Relaxed point defects in Al4Sb3As (P-43m)

Each is one defect in a periodic cell, named by the atoms that it adds and removes. Nearby atoms may have rearranged, and its site needn't be the most stable one. Unless it was free, the lattice is the bulk crystal's, which may come from another functional.

Pd in place of one Al atom (Al23As6PdSb18, charge +3), relaxed in r2SCAN+rVV10:
48
Lattice="-6.0352 -6.0352 6.0352 -6.0352 6.0352 6.0352 -6.0352 0 -12.0705" pbc="T T T"
Sb -9.057 -0.061 -9.007
Al -7.467 1.386 -7.494
Sb -9.03 3.014 -6.071
As -12.061 0.023 -6.033
As -6.035 0.007 -6.018
Sb -9.057 -3.089 -5.937
Pd -10.654 -4.747 -4.701
Al -10.602 1.46 -4.583
Al -4.622 1.489 -4.581
Al -7.448 -1.432 -4.537
Sb -11.942 -3.133 -3.114
Sb -15.028 -0.065 -3.02
Sb -9.026 0.016 -3.02
Sb -3.053 0 -3.042
Sb -12.078 3.025 -3.005
Al -10.534 -1.456 -1.458
Al -10.678 4.642 -1.461
Al -4.582 -1.433 -1.433
Al -13.497 1.388 -1.446
Al -7.455 1.462 -1.435
Sb -9.028 -3.045 0.015
As -12.021 -0.019 -0.04
As -6.026 -0.004 -0.002
Sb -9.034 3.07 -0.043
Al -13.506 -1.407 1.367
Al -7.447 -1.438 1.447
Al -10.588 1.45 1.395
Al -7.475 4.624 1.444
Al -1.486 -1.478 1.461
Al -4.589 1.416 1.474
Sb -6.013 -3.063 3.006
Sb -12.101 -2.963 3.027
Sb -9.033 0.003 2.995
Sb -15.078 0.117 2.992
Sb -12.017 2.993 3.008
Sb -6.055 3.008 2.995
Al -7.528 -4.564 4.548
Al -4.658 -1.486 4.64
Al -10.603 -1.424 4.584
Al -7.481 1.453 4.575
Al -13.421 1.483 4.652
Sb -9.069 -3.046 6.039
Sb -9.059 2.99 6.022
As -6.136 5.978 5.953
As -12.035 -0.016 6.054
Al -7.423 -1.481 7.41
Al -10.577 1.41 7.49
Al -10.615 -1.455 10.603

Pd in place of one Al atom (Al23As6PdSb18, charge -3), relaxed in r2SCAN+rVV10:
48
Lattice="-6.0352 -6.0352 6.0352 -6.0352 6.0352 6.0352 -6.0352 0 -12.0705" pbc="T T T"
Al -10.531 -1.447 -7.471
Al -7.442 1.539 -7.544
As -6.032 0.025 -6.082
Sb -9.132 -3.055 -5.957
As -12.061 -0.013 -6.038
Sb -9.056 3.022 -6.037
Pd -10.711 -4.666 -4.662
Al -7.511 -1.449 -4.687
Al -4.589 1.441 -4.634
Al -10.626 1.466 -4.592
Al -13.482 -1.456 -4.51
Sb -11.977 -3.044 -3.075
Sb -3.029 -0.005 -3.054
Sb -6.093 -3.013 -3.022
Sb -15.091 0.01 -2.986
Sb -9.066 -0.023 -3.03
Sb -12.074 3.023 -3.024
Sb -6.029 2.998 -3.03
Al -4.588 -1.482 -1.479
Al -10.715 -1.435 -1.453
Al -7.498 1.428 -1.468
Al -10.575 4.616 -1.492
Al -13.565 1.537 -1.396
Sb -9.054 -3.005 -0.034
As -12.112 0.028 0.033
As -6.034 -0.023 -0.024
Sb -9.08 2.98 0.002
Al -7.485 -1.47 1.446
Al -4.561 1.422 1.405
Al -7.492 4.539 1.443
Al -13.576 -1.413 1.513
Al -10.66 1.446 1.475
Sb -6.029 -3.008 3.04
Sb -9.064 -0.012 3.023
Sb -2.979 0.016 2.98
Sb -15.155 0.072 2.972
Sb -6.016 2.966 2.985
Al -7.453 -4.655 4.593
Al -10.616 -1.482 4.604
Al -13.555 1.366 4.567
Al -7.473 1.43 4.594
Al -4.631 4.582 4.594
Sb -9.008 -3.024 6.035
Sb -9.081 2.977 6.039
As -6.051 5.993 5.993
As -12.069 -0.028 6.057
Al -7.455 4.589 7.417
Al -10.639 1.42 7.514

Pd in place of one Al atom (Al23As6PdSb18, charge -2, atomic moments summing to 0.6 μB), loosely relaxed in r2SCAN+rVV10:
48
Lattice="-6.0352 -6.0352 6.0352 -6.0352 6.0352 6.0352 -6.0352 0 -12.0705" pbc="T T T"
Sb -9.04 -0.005 -9.041
Al -7.496 1.529 -7.488
Al -10.547 -1.502 -7.426
As -6.063 0.029 -6.051
Sb -9.054 -3.121 -5.953
As -12.05 -0.029 -6.017
Sb -9.082 3.06 -6.016
Pd -10.684 -4.698 -4.64
Al -7.496 -1.47 -4.641
Al -10.618 1.462 -4.582
Al -4.608 1.461 -4.62
Al -13.456 -1.506 -4.518
Sb -3.046 0.003 -3.063
Sb -11.987 -3.101 -3.012
Sb -6.045 -3.005 -3.005
Sb -15.048 -0.009 -2.995
Sb -9.058 -0.025 -3.026
Sb -12.057 3.06 -3.046
Al -4.572 -1.459 -1.457
Al -7.496 1.446 -1.472
Al -10.614 4.672 -1.496
Al -10.674 -1.457 -1.449
Al -13.5 1.517 -1.441
Sb -9.041 -2.993 0.005
As -12.066 0.033 0.01
As -6.032 0 -0.019
Sb -9.076 3.03 -0.032
Al -1.433 -1.409 1.394
Al -4.569 1.423 1.436
Al -7.49 4.559 1.444
Al -13.562 -1.369 1.474
Al -7.464 -1.446 1.461
Al -10.627 1.467 1.46
Sb -12.084 -2.997 3.003
Sb -6.018 -3.014 3.038
Sb -9.048 0.006 3.029
Sb -15.092 0.138 3.014
Sb -6.025 2.985 2.998
Al -7.493 -4.627 4.557
Al -10.612 -1.464 4.604
Al -13.494 1.436 4.625
Al -7.461 1.434 4.613
Al -4.632 4.612 4.583
Sb -9.023 -3.028 6.038
As -6.089 6.021 5.956
As -12.05 -0.014 6.069
Sb -9.061 2.997 6.051
Al -10.601 1.425 7.521

Pd in place of one Al atom (Al23As6PdSb18, atomic moments summing to 0.6 μB), relaxed in r2SCAN+rVV10:
48
Lattice="-6.0352 -6.0352 6.0352 -6.0352 6.0352 6.0352 -6.0352 0 -12.0705" pbc="T T T"
Sb -9.082 -0.045 -9.004
Al -7.527 1.459 -7.474
Al -10.633 -1.537 -7.405
As -12.056 -0.017 -6.012
As -6.1 0.007 -6.029
Sb -9.082 3.08 -6.031
Sb -9.065 -3.174 -5.939
Pd -10.641 -4.85 -4.62
Al -13.449 -1.543 -4.593
Al -7.5 -1.5 -4.576
Al -10.614 1.462 -4.577
Al -4.649 1.476 -4.611
Sb -3.088 0.003 -3.082
Sb -11.973 -3.168 -3.045
Sb -15.011 -0.056 -3.01
Sb -9.047 -0.009 -3.025
Sb -12.07 3.079 -3.043
Al -10.594 -1.498 -1.472
Al -13.472 1.446 -1.461
Al -7.488 1.464 -1.469
Al -10.654 4.696 -1.489
Al -4.574 -1.437 -1.442
Sb -9.061 3.076 -0.06
Sb -9.033 -3.005 0.041
As -12.02 0.002 -0.033
As -6.038 0.018 -0.015
Al -1.46 -1.394 1.411
Al -13.543 -1.347 1.421
Al -10.592 1.471 1.425
Al -7.492 4.593 1.445
Al -7.457 -1.423 1.463
Al -4.596 1.43 1.468
Sb -12.111 -2.955 3.004
Sb -6.023 -3.033 3.012
Sb -9.037 0.02 3.023
Sb -12.033 3.021 3.028
Sb -6.048 3.017 3.014
Sb -15.003 0.192 3.091
Al -7.577 -4.579 4.489
Al -10.616 -1.436 4.593
Al -7.468 1.447 4.611
Al -13.402 1.505 4.705
As -6.162 -5.981 5.912
Sb -9.067 -3.033 6.031
Sb -9.049 3.019 6.046
As -12.019 -0.005 6.092
Al -10.555 1.427 7.523
Al -10.671 -1.398 10.615

Pd in place of one Al atom (Al23As6PdSb18, charge +2, atomic moments summing to 0.5 μB), relaxed in r2SCAN+rVV10:
48
Lattice="-6.0352 -6.0352 6.0352 -6.0352 6.0352 6.0352 -6.0352 0 -12.0705" pbc="T T T"
Sb -9.086 -0.049 -8.971
Al -7.48 1.423 -7.492
Al -10.687 -1.496 -7.368
Al -10.659 4.629 -7.435
Sb -9.042 3.047 -6.055
As -12.074 0.033 -5.993
As -6.018 0.052 -6.029
Sb -8.993 -3.045 -5.882
Pd -10.642 -4.7 -4.723
Al -10.6 1.476 -4.564
Al -4.601 1.519 -4.579
Al -7.395 -1.385 -4.526
Sb -11.971 -3.104 -3.104
Sb -15.053 -0.029 -2.964
Sb -9.01 0.039 -3.011
Sb -3.061 0.026 -3.025
Sb -12.074 3.051 -2.992
Al -10.523 -1.471 -1.478
Al -10.654 4.687 -1.486
Al -4.575 -1.408 -1.403
Al -13.476 1.419 -1.414
Al -7.456 1.489 -1.424
Sb -9.003 -3.01 0.029
As -11.993 -0.014 -0.039
As -6.03 0.03 0.029
As -0.166 -0.022 0.005
Sb -9.038 3.104 -0.046
Al -13.493 -1.392 1.375
Al -10.571 1.473 1.406
Al -1.531 -1.487 1.495
Al -7.442 -1.425 1.48
Al -4.603 1.451 1.52
Al -7.493 4.636 1.462
Sb -12.094 -2.942 3.031
Sb -9.03 0.024 3.016
Sb -15.054 0.168 2.971
Sb -11.99 3.028 3.022
Sb -6.069 3.05 3.041
Sb -6.031 -3.046 3.061
Al -7.563 -4.556 4.588
Al -10.613 -1.402 4.6
Al -13.422 1.513 4.641
Al -7.487 1.466 4.609
Sb -9.092 -3.01 6.069
As -12.056 0.009 6.067
Sb -9.086 2.991 6.056
Al -7.461 -1.459 7.456
Al -10.609 1.424 7.525

Fe in place of one Al atom (Al23As6FeSb18, charge -1, atomic moments summing to 3.5 μB), loosely relaxed in r2SCAN+rVV10:
48
Lattice="-6.0352 -6.0352 6.0352 -6.0352 6.0352 6.0352 -6.0352 0 -12.0705" pbc="T T T"
Sb -9.036 0.003 -9.054
Al -10.586 -1.446 -7.461
Al -7.448 1.487 -7.515
As -6.025 0.013 -6.053
Sb -9.09 -3.023 -5.965
As -12.066 0.007 -6.033
Sb -9.04 3.02 -6.039
Fe -10.677 -4.643 -4.65
Al -13.49 -1.446 -4.551
Al -7.481 -1.435 -4.612
Al -10.617 1.459 -4.583
Al -4.586 1.452 -4.6
Sb -11.992 -3.028 -3.06
Sb -6.042 -3.012 -3.017
Sb -15.086 0.003 -3.001
Sb -9.045 0.004 -3.013
Sb -3.019 0.002 -3.027
Sb -12.074 3.021 -3.007
Al -4.582 -1.455 -1.453
Al -10.591 4.61 -1.471
Al -10.642 -1.438 -1.448
Al -7.477 1.45 -1.446
Al -13.544 1.485 -1.412
Sb -9.045 -3.01 -0.006
As -12.081 0.008 0.011
As -6.028 -0.005 -0.001
Sb -9.056 3.014 -0.001
Al -4.571 1.439 1.442
Al -7.483 4.578 1.447
Al -7.475 -1.454 1.455
Al -13.536 -1.428 1.48
Al -10.63 1.45 1.451
Sb -12.063 -3.017 3.019
Sb -6.026 -3.013 3.035
Sb -9.054 -0.001 3.019
Sb -15.125 0.055 2.975
Sb -6.03 3.001 3.006
Al -7.473 -4.609 4.593
Al -10.614 -1.457 4.598
Al -13.534 1.427 4.571
Al -7.479 1.446 4.591
Al -4.601 4.578 4.59
Sb -9.031 -3.014 6.044
As -12.074 -0.004 6.036
Sb -9.066 3.001 6.04
As -6.051 6.004 6.019
Al -10.629 1.436 7.498
Al -7.482 4.577 7.467

Fe in place of one Al atom (Al23As6FeSb18, charge +1, atomic moments summing to 3.5 μB), relaxed in r2SCAN+rVV10:
48
Lattice="-6.0352 -6.0352 6.0352 -6.0352 6.0352 6.0352 -6.0352 0 -12.0705" pbc="T T T"
Sb -9.06 -0.039 -9.005
Al -7.507 1.449 -7.462
Al -10.658 -1.497 -7.426
Sb -9.021 -3.121 -5.953
As -12.069 -0.008 -6.011
As -6.06 0.022 -6.02
Sb -9.072 3.037 -6.039
Fe -10.692 -4.635 -4.655
Al -13.491 -1.494 -4.591
Al -7.465 -1.448 -4.56
Al -10.615 1.447 -4.579
Al -4.604 1.475 -4.577
Sb -12.001 -3.097 -3.018
Sb -15.062 -0.032 -3.017
Sb -9.042 0.005 -3.017
Sb -3.042 0.001 -3.028
Sb -12.077 3.038 -3.034
Al -13.482 1.42 -1.47
Al -7.475 1.462 -1.453
Al -10.686 4.655 -1.477
Al -10.579 -1.463 -1.445
Al -4.585 -1.437 -1.439
Sb -9.049 3.083 -0.057
Sb -9.033 -3.017 0.026
As -12.026 0.005 -0.03
As -6.038 0.008 -0.002
Al -13.509 -1.409 1.385
Al -1.473 -1.445 1.438
Al -10.594 1.474 1.418
Al -7.485 4.607 1.443
Al -7.46 -1.44 1.464
Al -4.595 1.423 1.476
Sb -12.095 -2.967 3.017
Sb -6.033 -3.044 3.031
Sb -9.046 0.01 3.006
Sb -15.091 0.115 2.964
Sb -12.035 3.02 3.015
Sb -6.054 3.015 3.008
Al -7.51 -4.6 4.577
Al -10.607 -1.441 4.595
Al -7.482 1.442 4.593
Al -13.471 1.489 4.619
Al -4.607 4.588 4.571
Sb -9.06 -3.04 6.047
As -12.059 0.001 6.039
Sb -9.059 3.01 6.033
As -6.053 6.027 6.02
Al -10.601 1.436 7.491

Fe in place of one Al atom (Al23As6FeSb18, charge +3, atomic moments summing to 2.5 μB), loosely relaxed in r2SCAN+rVV10:
48
Lattice="-6.0352 -6.0352 6.0352 -6.0352 6.0352 6.0352 -6.0352 0 -12.0705" pbc="T T T"
Sb -9.054 -0.045 -9.013
Al -7.482 1.401 -7.469
Sb -9.045 3.028 -6.056
As -12.072 0.033 -6.028
As -6.046 0.012 -6.006
Sb -9.098 -3.097 -5.925
Fe -10.687 -4.684 -4.67
Al -10.616 1.463 -4.574
Al -4.622 1.483 -4.565
Al -7.467 -1.433 -4.541
Sb -11.946 -3.104 -3.086
Sb -15.052 -0.046 -3.014
Sb -9.036 0.023 -3.013
Sb -3.052 0.002 -3.027
Sb -12.094 3.034 -3.002
Al -10.549 -1.432 -1.433
Al -4.591 -1.428 -1.432
Al -13.501 1.397 -1.447
Al -7.461 1.463 -1.432
Al -10.689 4.635 -1.444
Sb -9.038 -3.046 0.023
As -12.029 0.001 -0.021
As -6.036 0.001 -0.002
As -0.023 -0.007 -0.013
Sb -9.031 3.076 -0.039
Al -1.481 -1.462 1.446
Al -13.499 -1.408 1.383
Al -7.456 -1.428 1.449
Al -10.59 1.47 1.41
Al -4.606 1.424 1.479
Al -7.477 4.631 1.452
Sb -6.031 -3.064 3.011
Sb -12.099 -2.961 3.038
Sb -9.041 0.005 3
Sb -15.133 0.133 2.966
Sb -12.034 3.002 3.012
Sb -6.06 3.013 3.008
Al -7.511 -4.588 4.573
Al -4.67 -1.458 4.621
Al -10.606 -1.419 4.596
Al -13.446 1.475 4.636
Al -7.496 1.459 4.578
Al -4.595 4.585 4.57
Sb -9.067 -3.051 6.045
As -12.051 -0.006 6.048
Sb -9.066 3.007 6.024
Al -7.444 -1.46 7.421
Al -10.589 1.427 7.479

Fe in place of one Al atom (Al23As6FeSb18, charge -3, atomic moments summing to 2.5 μB), loosely relaxed in r2SCAN+rVV10:
48
Lattice="-6.0352 -6.0352 6.0352 -6.0352 6.0352 6.0352 -6.0352 0 -12.0705" pbc="T T T"
Sb -9.019 0.007 -9.052
Al -10.568 -1.458 -7.468
Al -7.458 1.535 -7.504
As -6.046 0.013 -6.057
As -12.043 -5.999 -6.014
Sb -9.126 -3.076 -5.973
As -12.06 -0.002 -6.026
Sb -9.051 3.046 -6.026
Al -7.501 -1.474 -4.651
Fe -10.659 -4.638 -4.629
Al -4.598 1.445 -4.616
Al -10.617 1.477 -4.585
Al -13.493 -1.466 -4.534
Sb -11.995 -3.074 -3.086
Sb -6.053 -3.008 -3.01
Sb -15.081 -0.003 -2.985
Sb -9.054 -0.016 -3.029
Sb -3.022 0.011 -3.041
Sb -12.062 3.047 -3.021
Sb -6.031 3.012 -3.009
Al -10.673 -1.462 -1.466
Al -4.576 -1.448 -1.464
Al -7.487 1.42 -1.455
Al -10.572 4.623 -1.465
Al -13.533 1.529 -1.42
Sb -9.046 -3.005 -0.009
As -12.081 0.021 0
As -6.019 -0.013 -0.002
Sb -9.05 3.007 0.001
Al -4.558 1.429 1.44
Al -13.533 -1.409 1.5
Al -7.482 -1.444 1.452
Al -10.641 1.449 1.454
Al -7.48 4.577 1.457
Sb -6.035 -3.015 3.031
Sb -9.051 0.006 3.024
Sb -15.139 0.073 2.966
Sb -6.02 2.993 3.006
Al -7.458 -4.629 4.606
Al -10.611 -1.449 4.602
Al -13.541 1.399 4.571
Al -7.465 1.44 4.604
Al -4.633 4.599 4.613
Sb -9.029 -3.018 6.034
As -12.069 -0.017 6.049
Sb -9.067 2.997 6.045
Al -7.458 4.606 7.434
Al -10.625 1.418 7.51

Fe in place of one Al atom (Al23As6FeSb18, charge -2, atomic moments summing to 2.7 μB), loosely relaxed in r2SCAN+rVV10:
48
Lattice="-6.0352 -6.0352 6.0352 -6.0352 6.0352 6.0352 -6.0352 0 -12.0705" pbc="T T T"
Sb -9.028 0.005 -9.065
Al -10.56 -1.452 -7.463
Al -7.454 1.504 -7.512
As -6.032 0.008 -6.055
As -12.037 -6.007 -6.006
Sb -9.105 -3.057 -5.971
As -12.062 -0.005 -6.032
Sb -9.05 3.025 -6.034
Fe -10.652 -4.611 -4.618
Al -7.501 -1.455 -4.642
Al -4.586 1.445 -4.608
Al -10.619 1.46 -4.586
Al -13.489 -1.455 -4.528
Sb -11.997 -3.058 -3.068
Sb -6.059 -3.011 -3.014
Sb -15.089 0.003 -2.995
Sb -9.053 -0.01 -3.019
Sb -3.016 0.003 -3.029
Sb -12.069 3.025 -3.019
Sb -6.029 3.013 -3.023
Al -10.675 -1.452 -1.461
Al -4.581 -1.462 -1.459
Al -7.485 1.443 -1.456
Al -10.584 4.615 -1.48
Al -13.542 1.505 -1.419
Sb -9.049 -3.009 -0.014
As -12.087 0.011 0.01
As -6.029 -0.005 -0.005
Sb -9.061 3.008 0.001
Al -4.563 1.443 1.437
Al -7.482 4.57 1.448
Al -7.477 -1.461 1.452
Al -13.551 -1.419 1.49
Al -10.641 1.45 1.456
Sb -6.029 -3.011 3.039
Sb -9.054 0 3.019
Sb -15.14 0.068 2.967
Sb -6.02 3.003 3.009
Al -7.453 -4.63 4.608
Al -10.614 -1.462 4.598
Al -13.545 1.403 4.568
Al -7.471 1.443 4.596
Al -4.621 4.605 4.615
Sb -9.023 -3.013 6.036
As -12.068 -0.005 6.043
Sb -9.059 3.004 6.044
Al -7.452 4.605 7.443
Al -10.626 1.439 7.504

Fe in place of one Al atom (Al23As6FeSb18, atomic moments summing to 4.1 μB), relaxed in r2SCAN+rVV10:
48
Lattice="-6.0352 -6.0352 6.0352 -6.0352 6.0352 6.0352 -6.0352 0 -12.0705" pbc="T T T"
Sb -9.047 -0.009 -9.044
Al -10.623 -1.455 -7.467
Al -7.469 1.457 -7.495
Sb -9.077 -3.037 -5.981
As -12.068 0.007 -6.033
As -6.036 0.007 -6.038
Sb -9.045 3.021 -6.041
Fe -10.66 -4.629 -4.632
Al -13.497 -1.456 -4.583
Al -7.479 -1.44 -4.584
Al -10.619 1.454 -4.584
Al -4.593 1.457 -4.589
Sb -12.006 -3.042 -3.047
Sb -15.078 -0.009 -3.011
Sb -9.046 0.01 -3.014
Sb -3.025 0.001 -3.025
Sb -12.078 3.021 -3.013
Al -10.626 4.606 -1.462
Al -10.611 -1.441 -1.443
Al -4.585 -1.448 -1.449
Al -13.526 1.454 -1.434
Al -7.474 1.453 -1.445
Sb -9.045 -3.015 0.006
As -12.066 0.004 -0.001
As -6.031 -0.002 0
Sb -9.051 3.03 -0.014
Al -13.525 -1.431 1.447
Al -10.615 1.454 1.442
Al -7.484 4.588 1.446
Al -7.473 -1.449 1.454
Al -4.583 1.441 1.452
Sb -12.074 -3.004 3.02
Sb -6.031 -3.024 3.025
Sb -9.049 0.001 3.015
Sb -15.11 0.054 2.994
Sb -12.063 3.019 3.016
Sb -6.037 3.013 3.01
Al -7.485 -4.599 4.586
Al -10.613 -1.449 4.593
Al -7.483 1.449 4.587
Al -13.508 1.452 4.593
Al -4.593 4.582 4.585
Sb -9.045 -3.021 6.041
As -12.068 -0.004 6.037
Sb -9.059 3.012 6.035
As -6.042 6.022 6.025
Al -10.618 1.44 7.489
Al -7.487 4.582 7.475

Fe in place of one Al atom (Al23As6FeSb18, charge +2, atomic moments summing to 3 μB), loosely relaxed in r2SCAN+rVV10:
48
Lattice="-6.0352 -6.0352 6.0352 -6.0352 6.0352 6.0352 -6.0352 0 -12.0705" pbc="T T T"
Sb -9.051 -0.043 -9.012
Al -7.477 1.411 -7.468
Sb -9.046 3.032 -6.055
As -12.072 0.03 -6.026
As -6.039 0.019 -6.011
Sb -9.078 -3.087 -5.931
Fe -10.706 -4.66 -4.675
Al -10.613 1.458 -4.576
Al -4.602 1.486 -4.568
Al -7.459 -1.43 -4.545
Sb -11.958 -3.076 -3.057
Sb -15.056 -0.041 -3.01
Sb -9.036 0.022 -3.012
Sb -3.05 -0.004 -3.03
Sb -12.096 3.033 -3.009
Al -10.688 4.631 -1.458
Al -10.559 -1.438 -1.43
Al -4.592 -1.431 -1.433
Al -13.496 1.398 -1.439
Al -7.465 1.469 -1.439
Sb -9.03 -3.024 0.023
As -12.027 0.006 -0.012
As -6.04 0.003 0.004
Sb -9.038 3.082 -0.049
Al -13.502 -1.418 1.386
Al -10.583 1.475 1.421
Al -7.484 4.615 1.443
Al -7.456 -1.442 1.465
Al -4.599 1.429 1.477
Sb -6.033 -3.059 3.03
Sb -12.095 -2.962 3.029
Sb -9.044 0.004 3.004
Sb -15.131 0.123 2.954
Sb -12.037 3.009 3.013
Sb -6.059 3.016 3.003
Al -7.516 -4.61 4.573
Al -4.662 -1.469 4.628
Al -10.604 -1.435 4.595
Al -13.469 1.48 4.621
Al -7.495 1.454 4.576
Al -4.598 4.569 4.567
Sb -9.054 -3.045 6.046
As -12.057 -0.004 6.039
Sb -9.069 3.004 6.026
As -6.052 6.016 6.02
Al -7.45 -1.466 7.429
Al -10.598 1.428 7.486
Al -7.514 4.568 7.475

V in place of one Al atom (Al23As6Sb18V, charge +2), relaxed in r2SCAN+rVV10:
48
Lattice="-6.0352 -6.0352 6.0352 -6.0352 6.0352 6.0352 -6.0352 0 -12.0705" pbc="T T T"
Sb -9.057 -0.019 -9.032
Al -7.485 1.413 -7.473
As -6.032 0.008 -6.029
Sb -9.036 3.022 -6.047
Sb -9.104 -3.064 -5.944
V -10.667 -4.65 -4.645
Al -10.624 1.454 -4.589
Al -4.608 1.466 -4.567
Al -7.452 -1.42 -4.548
Sb -11.952 -3.07 -3.067
Sb -15.062 -0.02 -3.021
Sb -9.051 0.018 -3.024
Sb -3.036 -0.001 -3.021
Sb -12.087 3.025 -3.008
Al -10.564 -1.416 -1.411
Al -4.593 -1.437 -1.441
Al -13.503 1.411 -1.449
Al -7.469 1.457 -1.439
Al -10.66 4.6 -1.447
Sb -9.049 -3.032 0.02
As -12.051 0.006 0.001
As -6.039 -0.001 -0.002
Sb -9.037 3.053 -0.028
Al -13.502 -1.438 1.416
Al -10.589 1.463 1.429
Al -7.484 4.608 1.448
Al -1.483 -1.473 1.46
Al -7.467 -1.439 1.452
Al -4.604 1.435 1.462
Sb -12.082 -2.984 3.037
Sb -6.032 -3.04 3.013
Sb -9.046 0.001 3.01
Sb -15.124 0.099 2.979
Sb -12.048 3.01 3.005
Sb -6.053 3.018 3.009
Al -7.511 -4.576 4.568
Al -10.603 -1.438 4.597
Al -4.645 -1.443 4.592
Al -13.464 1.485 4.63
Al -7.492 1.455 4.58
Al -4.567 4.563 4.559
As -12.06 -0.007 6.041
As -6.037 0.019 6.037
Sb -9.068 3.013 6.026
As -6.05 6.007 6.015
Sb -9.058 -3.035 6.051
Al -7.467 -1.451 7.442
Al -10.608 1.436 7.48

V in place of one Al atom (Al23As6Sb18V, atomic moments summing to 1.9 μB), loosely relaxed in r2SCAN+rVV10:
48
Lattice="-6.0352 -6.0352 6.0352 -6.0352 6.0352 6.0352 -6.0352 0 -12.0705" pbc="T T T"
Sb -9.047 -0.003 -9.047
Al -10.617 -1.447 -7.468
Al -7.473 1.458 -7.488
Sb -9.041 -3.008 -6.002
As -12.067 0.008 -6.032
As -6.032 0.01 -6.041
Sb -9.046 3.022 -6.037
V -10.669 -4.644 -4.646
Al -13.501 -1.446 -4.581
Al -7.465 -1.428 -4.577
Al -10.617 1.454 -4.586
Al -4.594 1.459 -4.593
Sb -12.028 -3.012 -3.018
Sb -15.079 -0.003 -3.008
Sb -9.045 0.012 -3.013
Sb -3.032 -0.001 -3.034
Sb -12.071 3.023 -3.017
Al -10.622 4.601 -1.454
Al -10.604 -1.431 -1.431
Al -4.584 -1.447 -1.447
Al -13.513 1.458 -1.439
Al -7.476 1.458 -1.445
Sb -9.041 -3.011 0.011
As -12.066 0.006 0.005
As -6.032 0 -0.004
Sb -9.054 3.024 -0.007
Al -4.58 1.437 1.442
Al -10.616 1.452 1.447
Al -7.487 4.588 1.445
Al -13.517 -1.436 1.451
Al -7.471 -1.443 1.457
Sb -12.067 -3.008 3.022
Sb -6.03 -3.019 3.027
Sb -15.082 0.035 3.022
Sb -9.048 0.004 3.019
Sb -12.06 3.021 3.02
Sb -6.041 3.001 2.997
Al -7.503 -4.593 4.567
Al -10.612 -1.446 4.593
Al -7.481 1.45 4.591
Al -13.5 1.46 4.604
Al -4.589 4.561 4.564
Sb -9.044 -3.018 6.039
As -12.069 -0.006 6.041
Sb -9.072 2.999 6.036
As -6.085 5.979 5.984
Al -10.627 1.435 7.495
Al -7.509 4.561 7.481

V in place of one Al atom (Al23As6Sb18V, charge -2, atomic moments summing to 2.8 μB), relaxed in r2SCAN+rVV10:
48
Lattice="-6.0352 -6.0352 6.0352 -6.0352 6.0352 6.0352 -6.0352 0 -12.0705" pbc="T T T"
Sb -9.033 0.012 -9.051
Al -7.46 1.516 -7.51
Al -10.558 -1.453 -7.442
As -6.027 0.041 -6.065
Sb -9.034 -3.014 -5.96
As -12.06 -0.007 -6.024
Sb -9.056 3.039 -6.021
V -10.742 -4.706 -4.737
Al -7.459 -1.41 -4.622
Al -10.619 1.463 -4.584
Al -4.587 1.465 -4.615
Al -13.475 -1.459 -4.523
Sb -3.04 -0.004 -3.055
Sb -11.981 -3.026 -3.014
Sb -6.042 -3.003 -3.012
Sb -15.068 0.009 -2.984
Sb -9.041 0.005 -3.016
Sb -12.059 3.04 -3.021
Al -4.573 -1.467 -1.453
Al -10.591 4.651 -1.487
Al -10.643 -1.419 -1.431
Al -13.522 1.509 -1.409
Al -7.482 1.456 -1.449
Sb -9.029 -2.994 0.001
As -12.079 0.026 0.023
As -6.03 -0.012 -0.015
Sb -9.073 3.019 -0.011
Al -4.573 1.421 1.424
Al -7.488 4.55 1.449
Al -7.464 -1.45 1.469
Al -13.553 -1.39 1.491
Al -10.627 1.457 1.463
Sb -12.068 -3.012 3.012
Sb -6.011 -3.012 3.049
Sb -9.051 0.001 3.033
Sb -15.09 0.103 3.017
Sb -6.022 2.969 2.986
Al -7.508 -4.608 4.559
Al -10.614 -1.467 4.605
Al -13.497 1.429 4.61
Al -7.469 1.444 4.604
Al -4.602 4.569 4.567
As -6.165 5.904 5.906
Sb -9.023 -3.016 6.052
As -12.064 -0.025 6.064
Sb -9.084 2.969 6.051
Al -10.631 1.416 7.515
Al -7.508 4.564 7.468

V in place of one Al atom (Al23As6Sb18V, charge -1, atomic moments summing to 2.4 μB), relaxed in r2SCAN+rVV10:
48
Lattice="-6.0352 -6.0352 6.0352 -6.0352 6.0352 6.0352 -6.0352 0 -12.0705" pbc="T T T"
Sb -9.04 0.005 -9.045
Al -7.453 1.506 -7.514
Al -10.573 -1.456 -7.439
As -6.03 0.03 -6.06
As -12.059 0.001 -6.022
Sb -9.043 3.034 -6.03
Sb -9.046 -3.01 -5.941
V -10.745 -4.748 -4.743
Al -7.456 -1.413 -4.602
Al -10.612 1.461 -4.58
Al -4.597 1.472 -4.618
Al -13.474 -1.458 -4.536
Sb -3.054 0.005 -3.056
Sb -11.963 -3.023 -3.034
Sb -6.031 -3.003 -3.01
Sb -15.067 0.001 -2.984
Sb -9.037 0.014 -3.011
Sb -12.063 3.034 -3.013
Al -10.589 4.633 -1.474
Al -4.578 -1.452 -1.449
Al -10.623 -1.423 -1.435
Al -13.521 1.501 -1.407
Al -7.476 1.464 -1.447
Sb -9.029 -2.992 0.008
As -12.068 0.019 0.017
As -6.03 -0.003 -0.008
Sb -9.059 3.024 -0.005
Al -4.571 1.425 1.431
Al -7.49 4.58 1.45
Al -13.535 -1.404 1.485
Al -7.461 -1.444 1.468
Al -10.621 1.459 1.458
Sb -12.063 -3.002 3.019
Sb -6.014 -3.012 3.046
Sb -9.044 0.006 3.028
Sb -15.08 0.095 3.023
Sb -6.037 2.976 2.983
Al -7.525 -4.595 4.547
Al -10.609 -1.449 4.604
Al -13.494 1.448 4.613
Al -7.471 1.442 4.604
Al -4.6 4.545 4.552
As -6.197 5.887 5.89
Sb -9.091 2.973 6.043
Sb -9.03 -3.01 6.052
As -12.064 -0.011 6.059
Al -10.627 1.417 7.518
Al -7.529 4.542 7.479
